Relaxed structures: Fm-3m Ir(100) on P63/mmc Co(10-10)

4 cells of Ir(100) on 3 of Co(10-10), with [001] along [0001]; the film is strained by +4.4% and −3.5% in the plane and +0.1% along its normal. The learned potential PET-MAD placed the film on the substrate, for up to three pairs of terminations. DFT then relaxed up to 6 Å on each side of the interface, with the rest of the substrate held and the rest of the film rigid, and the same atoms of each slab alone.

The interface (Co36Ir28), relaxed in r2SCAN+rVV10:
64
Lattice="0 4.0027 0 -7.3988 0 0 0 0 38.4" pbc="T T F"
Co -6.166 3.002 6.836
Co -3.699 3.002 6.836
Co -1.233 3.002 6.836
Co -4.933 1.001 7.548
Co -2.466 1.001 7.548
Co 0 1.001 7.548
Co -4.933 3.002 8.972
Co -2.466 3.002 8.972
Co 0 3.002 8.972
Co -6.166 1.001 9.684
Co -3.699 1.001 9.684
Co -1.233 1.001 9.684
Co -6.166 3.002 11.107
Co -3.699 3.002 11.107
Co -1.233 3.002 11.107
Co -4.933 1.001 11.819
Co -2.466 1.001 11.819
Co 0 1.001 11.819
Co -4.932 3.008 13.262
Co -2.466 3 13.262
Co -0.001 3.006 13.263
Co -6.168 1.005 13.946
Co -3.7 1.004 13.943
Co -1.23 1.003 13.947
Co -6.169 3.019 15.43
Co -3.7 3.007 15.432
Co -1.231 3 15.434
Co -4.94 1.026 16.037
Co -2.462 0.986 16.034
Co -7.397 1.011 16.06
Co -2.467 2.956 17.608
Co 0 3.026 17.599
Co -4.932 3.067 17.596
Co -1.238 0.892 18.122
Co -3.7 0.991 18.084
Co -6.159 1.165 18.136
Ir -2.68 0.012 20.092
Ir -4.544 2.061 20.085
Ir -0.822 2.1 20.099
Ir -6.395 3.954 20.116
Ir -4.538 0.015 21.973
Ir -0.835 0.055 21.986
Ir -6.385 1.992 21.984
Ir -2.683 2.055 21.966
Ir -6.383 0.018 23.911
Ir -2.689 0.03 23.902
Ir -4.531 2.036 23.902
Ir -0.839 2.044 23.907
Ir -4.535 0.031 25.813
Ir -0.836 0.031 25.813
Ir -6.385 2.033 25.813
Ir -2.685 2.033 25.813
Ir -6.385 0.033 27.743
Ir -2.686 0.033 27.743
Ir -4.535 2.034 27.743
Ir -0.836 2.034 27.743
Ir -4.534 0.029 29.671
Ir -0.834 0.029 29.671
Ir -6.383 2.03 29.671
Ir -2.684 2.03 29.671
Ir -6.381 0.03 31.494
Ir -2.682 0.03 31.494
Ir -4.532 2.031 31.494
Ir -0.832 2.031 31.494

The strained slab of Fm-3m Ir(100) alone (Ir28), relaxed in r2SCAN+rVV10:
28
Lattice="0 4.0027 0 -7.3988 0 0 0 0 25.6" pbc="T T F"
Ir -6.384 0.045 7.14
Ir -2.685 0.045 7.14
Ir -4.535 2.046 7.14
Ir -0.835 2.047 7.14
Ir -4.535 0.045 8.952
Ir -0.835 0.045 8.952
Ir -6.384 2.046 8.952
Ir -2.685 2.047 8.952
Ir -6.384 0.045 10.906
Ir -2.685 0.045 10.906
Ir -4.534 2.046 10.906
Ir -0.835 2.046 10.906
Ir -4.534 0.045 12.8
Ir -0.835 0.045 12.8
Ir -6.384 2.046 12.8
Ir -2.685 2.046 12.8
Ir -6.384 0.046 14.731
Ir -2.685 0.046 14.731
Ir -4.534 2.048 14.731
Ir -0.835 2.048 14.731
Ir -4.533 0.043 16.659
Ir -0.833 0.043 16.659
Ir -6.383 2.044 16.659
Ir -2.683 2.044 16.659
Ir -6.381 0.044 18.482
Ir -2.681 0.044 18.482
Ir -4.531 2.045 18.482
Ir -0.832 2.045 18.482
